Relaxed structures: Be3ZnSe4

In Be3ZnSe4, one Se atom in 32 was replaced by I or Bi. All runs used one cell of 64 atoms, in which the atoms and the lattice relaxed.

Be3ZnSe4 (P-43m), relaxed in HISS:
{"group": "P-43m", "cell": {"a": 5.274}, "sites": [["Be", "3c", 0, 0.5, 0.5], ["Se", "4e", 0.2622, 0.2622, 0.2622], ["Zn", "1a", 0, 0, 0]]}

I substituting for Se in Be3ZnSe4 (P-43m), 1 in 32, relaxed in r2SCAN:
{"group": "R3m", "cell": {"a": 15.029, "c": 18.356}, "sites": [["Be", "9b", 0.0838, 0.1676, 0.1665], ["Be", "9b", 0.084, 0.168, 0.6675], ["Be", "9b", 0.1663, 0.0831, 0.833], ["Be", "9b", 0.1876, 0.0938, 0.3289], ["Be", "18c", 0.0825, 0.415, 0.1668], ["Be", "18c", 0.0857, 0.4175, 0.6664], ["I", "3a", 0, 0, 0.3723], ["Se", "3a", 0, 0, 0.8689], ["Se", "9b", 0.0001, 0.5, 0.8689], ["Se", "9b", 0.087, 0.174, 0.0436], ["Se", "9b", 0.0889, 0.1779, 0.5441], ["Se", "9b", 0.1587, 0.0794, 0.7099], ["Se", "9b", 0.1599, 0.08, 0.2094], ["Se", "9b", 0.1669, 0.3338, 0.7026], ["Se", "18c", 0.0842, 0.4098, 0.0434], ["Se", "18c", 0.0877, 0.413, 0.5434], ["Zn", "3a", 0, 0, 0.5186], ["Zn", "3a", 0, 0, 0.9998], ["Zn", "9b", 0.0016, 0.5008, 0.4997], ["Zn", "9b", 0.167, 0.334, 0.3329]]}

I substituting for Se in Be3ZnSe4 (P-43m), 1 in 32, relaxed in PBEsol:
{"group": "R3m", "cell": {"a": 14.929, "c": 18.237}, "sites": [["Be", "9b", 0.0837, 0.1675, 0.1665], ["Be", "9b", 0.0839, 0.1679, 0.6674], ["Be", "9b", 0.1663, 0.0831, 0.833], ["Be", "9b", 0.1862, 0.0931, 0.3291], ["Be", "18c", 0.0825, 0.415, 0.1668], ["Be", "18c", 0.0855, 0.4175, 0.6664], ["I", "3a", 0, 0, 0.3722], ["Se", "3a", 0, 0, 0.8686], ["Se", "9b", 0.0001, 0.5001, 0.8687], ["Se", "9b", 0.0872, 0.1743, 0.0437], ["Se", "9b", 0.0892, 0.1784, 0.5441], ["Se", "9b", 0.1584, 0.0792, 0.7099], ["Se", "9b", 0.1594, 0.0797, 0.2093], ["Se", "9b", 0.1669, 0.3338, 0.7024], ["Se", "18c", 0.0843, 0.4098, 0.0435], ["Se", "18c", 0.0878, 0.4129, 0.5434], ["Zn", "3a", 0, 0, 0.5187], ["Zn", "3a", 0, 0, 0.9997], ["Zn", "9b", 0.0015, 0.5007, 0.4998], ["Zn", "9b", 0.167, 0.3341, 0.3328]]}

I substituting for Se in Be3ZnSe4 (P-43m), 1 in 32, relaxed in r2SCAN+D3(BJ):
{"group": "R3m", "cell": {"a": 14.944, "c": 18.252}, "sites": [["Be", "9b", 0.0838, 0.1675, 0.1665], ["Be", "9b", 0.084, 0.168, 0.6674], ["Be", "9b", 0.1663, 0.0831, 0.833], ["Be", "9b", 0.1872, 0.0936, 0.3289], ["Be", "18c", 0.0825, 0.415, 0.1668], ["Be", "18c", 0.0856, 0.4175, 0.6664], ["I", "3a", 0, 0, 0.3723], ["Se", "3a", 0, 0, 0.8688], ["Se", "9b", 0.0001, 0.5, 0.8688], ["Se", "9b", 0.087, 0.1741, 0.0436], ["Se", "9b", 0.089, 0.1781, 0.5441], ["Se", "9b", 0.1586, 0.0793, 0.7099], ["Se", "9b", 0.1597, 0.0799, 0.2094], ["Se", "9b", 0.1669, 0.3338, 0.7025], ["Se", "18c", 0.0842, 0.4098, 0.0434], ["Se", "18c", 0.0877, 0.413, 0.5434], ["Zn", "3a", 0, 0, 0.5186], ["Zn", "3a", 0, 0, 0.9998], ["Zn", "9b", 0.0015, 0.5008, 0.4997], ["Zn", "9b", 0.167, 0.334, 0.3329]]}

I substituting for Se in Be3ZnSe4 (P-43m), 1 in 32, relaxed in HSE06:
{"group": "R3m", "cell": {"a": 15.028, "c": 18.329}, "sites": [["Be", "9b", 0.0835, 0.167, 0.1665], ["Be", "9b", 0.0837, 0.1674, 0.6672], ["Be", "9b", 0.1667, 0.0834, 0.8328], ["Be", "9b", 0.1886, 0.0943, 0.3289], ["Be", "18c", 0.0821, 0.4152, 0.1667], ["Be", "18c", 0.0854, 0.4177, 0.6663], ["I", "3a", 0, 0, 0.3719], ["Se", "3a", 0, 0, 0.8683], ["Se", "9b", 0.0001, 0.5, 0.8684], ["Se", "9b", 0.0873, 0.1746, 0.0438], ["Se", "9b", 0.0894, 0.1787, 0.544], ["Se", "9b", 0.158, 0.079, 0.7099], ["Se", "9b", 0.1592, 0.0796, 0.2096], ["Se", "9b", 0.1669, 0.3337, 0.7021], ["Se", "18c", 0.0843, 0.4093, 0.0435], ["Se", "18c", 0.0881, 0.4128, 0.5435], ["Zn", "3a", 0, 0, 0.0001], ["Zn", "3a", 0, 0, 0.5197], ["Zn", "9b", 0.0015, 0.5007, 0.5002], ["Zn", "9b", 0.167, 0.334, 0.3333]]}

Bi substituting for Se in Be3ZnSe4 (P-43m), 1 in 32, spin-polarized, relaxed in r2SCAN:
{"group": "R3m", "cell": {"a": 15.061, "c": 18.332}, "sites": [["Be", "9b", 0.0832, 0.1664, 0.1669], ["Be", "9b", 0.0837, 0.1673, 0.6668], ["Be", "9b", 0.1662, 0.0831, 0.8326], ["Be", "9b", 0.1814, 0.0907, 0.3342], ["Be", "18c", 0.0818, 0.4142, 0.1663], ["Be", "18c", 0.086, 0.4172, 0.6667], ["Bi", "3a", 0, 0, 0.3657], ["Se", "3a", 0, 0, 0.8685], ["Se", "9b", 0.0001, 0.5001, 0.3687], ["Se", "9b", 0.0006, 0.5003, 0.8692], ["Se", "9b", 0.0868, 0.1736, 0.0436], ["Se", "9b", 0.0888, 0.1776, 0.5432], ["Se", "9b", 0.1588, 0.0794, 0.7093], ["Se", "9b", 0.1604, 0.0802, 0.2098], ["Se", "18c", 0.0822, 0.407, 0.0436], ["Se", "18c", 0.0881, 0.4136, 0.5434], ["Zn", "3a", 0, 0, 0.513], ["Zn", "3a", 0, 0, 0.9999], ["Zn", "9b", 0.0009, 0.5004, 0.4996], ["Zn", "9b", 0.0012, 0.5006, 0.0005]]}

Bi substituting for Se in Be3ZnSe4 (P-43m), 1 in 32, spin-polarized, relaxed in PBEsol:
{"group": "R3m", "cell": {"a": 14.966, "c": 18.208}, "sites": [["Be", "9b", 0.0832, 0.1665, 0.1671], ["Be", "9b", 0.0836, 0.1671, 0.6667], ["Be", "9b", 0.1662, 0.0831, 0.8326], ["Be", "9b", 0.1817, 0.0908, 0.3339], ["Be", "18c", 0.0819, 0.4143, 0.1664], ["Be", "18c", 0.0861, 0.4174, 0.6667], ["Bi", "3a", 0, 0, 0.3655], ["Se", "3a", 0, 0, 0.8683], ["Se", "9b", 0.0002, 0.5001, 0.3684], ["Se", "9b", 0.0005, 0.5003, 0.8691], ["Se", "9b", 0.0869, 0.1739, 0.0438], ["Se", "9b", 0.089, 0.178, 0.5432], ["Se", "9b", 0.1586, 0.0793, 0.7093], ["Se", "9b", 0.1601, 0.0801, 0.21], ["Se", "18c", 0.0824, 0.4069, 0.0437], ["Se", "18c", 0.0882, 0.4135, 0.5434], ["Zn", "3a", 0, 0, 0.5122], ["Zn", "3a", 0, 0, 0.9999], ["Zn", "9b", 0.0009, 0.5004, 0.4995], ["Zn", "9b", 0.0013, 0.5007, 0.0006]]}

Bi substituting for Se in Be3ZnSe4 (P-43m), 1 in 32, spin-polarized, relaxed in r2SCAN+D3(BJ):
{"group": "R3m", "cell": {"a": 14.977, "c": 18.226}, "sites": [["Be", "9b", 0.0832, 0.1664, 0.167], ["Be", "9b", 0.0837, 0.1673, 0.6667], ["Be", "9b", 0.1662, 0.0831, 0.8325], ["Be", "9b", 0.1814, 0.0907, 0.3341], ["Be", "18c", 0.0818, 0.4142, 0.1664], ["Be", "18c", 0.0861, 0.4173, 0.6667], ["Bi", "3a", 0, 0, 0.3659], ["Se", "3a", 0, 0, 0.8684], ["Se", "9b", 0.0001, 0.5001, 0.3686], ["Se", "9b", 0.0006, 0.5003, 0.8692], ["Se", "9b", 0.0868, 0.1736, 0.0437], ["Se", "9b", 0.0889, 0.1778, 0.5431], ["Se", "9b", 0.1588, 0.0794, 0.7093], ["Se", "9b", 0.1603, 0.0802, 0.2099], ["Se", "18c", 0.0823, 0.407, 0.0436], ["Se", "18c", 0.0882, 0.4136, 0.5434], ["Zn", "3a", 0, 0, 0.5132], ["Zn", "3a", 0, 0, 0.9998], ["Zn", "9b", 0.0009, 0.5004, 0.4996], ["Zn", "9b", 0.0013, 0.5006, 0.0006]]}

Bi substituting for Se in Be3ZnSe4 (P-43m), 1 in 32, spin-polarized, relaxed in HISS:
{"group": "R3m", "cell": {"a": 15.007, "c": 18.271}, "sites": [["Be", "9b", 0.0832, 0.1664, 0.1669], ["Be", "9b", 0.0838, 0.1676, 0.6667], ["Be", "9b", 0.1663, 0.0831, 0.8326], ["Be", "9b", 0.1813, 0.0907, 0.3341], ["Be", "18c", 0.0818, 0.4142, 0.1663], ["Be", "18c", 0.086, 0.4173, 0.6667], ["Bi", "3a", 0, 0, 0.3655], ["Se", "3a", 0, 0, 0.8683], ["Se", "9b", 0.0001, 0.5, 0.3686], ["Se", "9b", 0.0006, 0.5003, 0.869], ["Se", "9b", 0.0869, 0.1738, 0.0437], ["Se", "9b", 0.089, 0.1779, 0.5432], ["Se", "9b", 0.1586, 0.0793, 0.7094], ["Se", "9b", 0.1602, 0.0801, 0.2099], ["Se", "18c", 0.0824, 0.407, 0.0436], ["Se", "18c", 0.0882, 0.4134, 0.5434], ["Zn", "3a", 0, 0, 0.5144], ["Zn", "3a", 0, 0, 0.9998], ["Zn", "9b", 0.0009, 0.5004, 0.4996], ["Zn", "9b", 0.0012, 0.5006, 0.0004]]}

Bi substituting for Se in Be3ZnSe4 (P-43m), 1 in 32, spin-polarized, relaxed in HSE06:
{"group": "R3m", "cell": {"a": 15.052, "c": 18.321}, "sites": [["Be", "9b", 0.0832, 0.1664, 0.1669], ["Be", "9b", 0.0837, 0.1674, 0.6667], ["Be", "9b", 0.1663, 0.0831, 0.8325], ["Be", "9b", 0.1814, 0.0907, 0.3342], ["Be", "18c", 0.0818, 0.4142, 0.1663], ["Be", "18c", 0.086, 0.4173, 0.6667], ["Bi", "3a", 0, 0, 0.3652], ["Se", "3a", 0, 0, 0.868], ["Se", "9b", 0.0001, 0.5, 0.3682], ["Se", "9b", 0.0006, 0.5003, 0.8688], ["Se", "9b", 0.0871, 0.1741, 0.0438], ["Se", "9b", 0.0891, 0.1783, 0.5432], ["Se", "9b", 0.1583, 0.0791, 0.7094], ["Se", "9b", 0.1598, 0.0799, 0.2101], ["Se", "18c", 0.0826, 0.4067, 0.0437], ["Se", "18c", 0.0884, 0.4133, 0.5435], ["Zn", "3a", 0, 0, 0.5139], ["Zn", "3a", 0, 0, 0.9998], ["Zn", "9b", 0.0009, 0.5004, 0.4996], ["Zn", "9b", 0.0013, 0.5007, 0.0005]]}
